Relaxed crystal structures

AlPO4 (I-4), relaxed in r2SCAN+rVV10:
{"group": "I-4", "cell": {"a": 4.911, "c": 7.363}, "sites": [["Al", "2a", 0, 0, 0], ["P", "2c", 0, 0.5, 0.25], ["O", "8g", 0.1138, 0.2705, 0.1321]]}

Na2[B(OH)4]Cl (P4/nmm), relaxed in r2SCAN+rVV10:
{"group": "P4/nmm", "origin": 2, "cell": {"a": 7.172, "c": 4.767}, "sites": [["Na", "4d", 0, 0, 0], ["H", "8i", 0.25, 0.0213, 0.4345], ["B", "2b", 0.75, 0.25, 0.5], ["O", "8i", 0.25, 0.5861, 0.3113], ["Cl", "2c", 0.25, 0.25, 0.7636]]}

Na2[B(OH)4]Cl (P4/nmm), relaxed in r2SCAN:
{"group": "P4/nmm", "origin": 2, "cell": {"a": 7.221, "c": 4.799}, "sites": [["Na", "4d", 0, 0, 0], ["H", "8i", 0.25, 0.0195, 0.4348], ["B", "2b", 0.75, 0.25, 0.5], ["O", "8i", 0.25, 0.5871, 0.3126], ["Cl", "2c", 0.25, 0.25, 0.7628]]}

Li8SiO6 (P63cm), relaxed in r2SCAN+rVV10:
{"group": "P6_3cm", "cell": {"a": 5.374, "c": 10.543}, "sites": [["Li", "4b", "1/3", "2/3", 0], ["Li", "6c", 0.3081, 0, 0.1415], ["Li", "6c", 0.394, 0, 0.7823], ["Si", "2a", 0, 0, 0.412], ["O", "2a", 0, 0, 0.2539], ["O", "4b", "1/3", "2/3", 0.192], ["O", "6c", 0.2895, 0, 0.9586]]}

Li4(OH)3Cl (P21/m), relaxed in r2SCAN+rVV10:
{"group": "P2_1/m", "cell": {"a": 5.316, "b": 7.272, "c": 6.114, "beta": 92.57}, "sites": [["Li", "2e", 0.0682, 0.25, 0.4185], ["Li", "2e", 0.3965, 0.25, 0.1664], ["Li", "4f", 0.3501, 0.5158, 0.645], ["O", "2e", 0.7535, 0.25, 0.2441], ["O", "4f", 0.2871, 0.0481, 0.3432], ["H", "2e", 0.8431, 0.25, 0.1102], ["H", "4f", 0.1883, 0.5408, 0.2602], ["Cl", "2e", 0.1693, 0.25, 0.8224]]}

Ba3Ge2B6O16 (P-1), relaxed in r2SCAN+rVV10:
{"group": "P-1", "cell": {"a": 5.088, "b": 7.585, "c": 8.597, "alpha": 77.39, "beta": 77.29, "gamma": 88.17}, "sites": [["Ba", "1a", 0, 0, 0], ["Ba", "2i", 0.121, 0.5778, 0.7389], ["Ge", "2i", 0.2662, 0.1681, 0.5574], ["B", "2i", 0.3152, 0.7537, 0.2946], ["B", "2i", 0.4588, 0.3073, 0.9729], ["B", "2i", 0.4718, 0.0923, 0.245], ["O", "2i", 0.0235, 0.7181, 0.3732], ["O", "2i", 0.1915, 0.3223, 0.9965], ["O", "2i", 0.2625, 0.1733, 0.3546], ["O", "2i", 0.2882, 0.9526, 0.6778], ["O", "2i", 0.3759, 0.9372, 0.1999], ["O", "2i", 0.3735, 0.6278, 0.1817], ["O", "2i", 0.4116, 0.7717, 0.9032], ["O", "2i", 0.4682, 0.7011, 0.4256]]}

Ba3Si2B6O16 (P-1), relaxed in r2SCAN+rVV10:
{"group": "P-1", "cell": {"a": 5.017, "b": 7.512, "c": 8.511, "alpha": 77.14, "beta": 77.66, "gamma": 87.41}, "sites": [["Ba", "1a", 0, 0, 0], ["Ba", "2i", 0.1229, 0.5796, 0.7329], ["Si", "2i", 0.2563, 0.1727, 0.5589], ["B", "2i", 0.3202, 0.7577, 0.296], ["B", "2i", 0.4673, 0.3074, 0.975], ["B", "2i", 0.4798, 0.0921, 0.2514], ["O", "2i", 0.0313, 0.7266, 0.3889], ["O", "2i", 0.1974, 0.3245, 0.9953], ["O", "2i", 0.281, 0.1762, 0.3655], ["O", "2i", 0.2767, 0.9696, 0.6726], ["O", "2i", 0.372, 0.9433, 0.2017], ["O", "2i", 0.3587, 0.6335, 0.1804], ["O", "2i", 0.4031, 0.7688, 0.8966], ["O", "2i", 0.5012, 0.7049, 0.416]]}

Sr2DyMoO6 (P21/c), relaxed in r2SCAN+rVV10:
{"group": "P2_1/c", "cell": {"a": 5.762, "b": 5.809, "c": 9.983, "beta": 124.63}, "sites": [["Sr", "4e", 0.2579, 0.038, 0.7518], ["Dy", "2a", 0, 0, 0], ["Mo", "2d", 0.5, 0, 0.5], ["O", "4e", 0.1902, 0.0175, 0.2653], ["O", "4e", 0.2622, 0.6904, 0.0351], ["O", "4e", 0.3488, 0.2214, 0.0418]]}

BiCuW2O8 (P-1), relaxed in r2SCAN+rVV10:
{"group": "P-1", "cell": {"a": 4.98, "b": 6.056, "c": 6.086, "alpha": 109.5, "beta": 91.9, "gamma": 112.77}, "sites": [["Bi", "1a", 0, 0, 0], ["Cu", "1f", 0.5, 0, 0.5], ["W", "2i", 0.2436, 0.4767, 0.6689], ["O", "2i", 0.0054, 0.7487, 0.2248], ["O", "2i", 0.0339, 0.6905, 0.6634], ["O", "2i", 0.4599, 0.2962, 0.5213], ["O", "2i", 0.4952, 0.7244, 0.932]]}

Tl3PO4 (P63), relaxed in r2SCAN+rVV10:
{"group": "P6_3", "cell": {"a": 8.223, "c": 5.08}, "sites": [["Tl", "6c", 0.0909, 0.3476, 0], ["P", "2b", "1/3", "2/3", 0.4839], ["O", "2b", "1/3", "2/3", 0.1755], ["O", "6c", 0.1325, 0.5275, 0.5795]]}
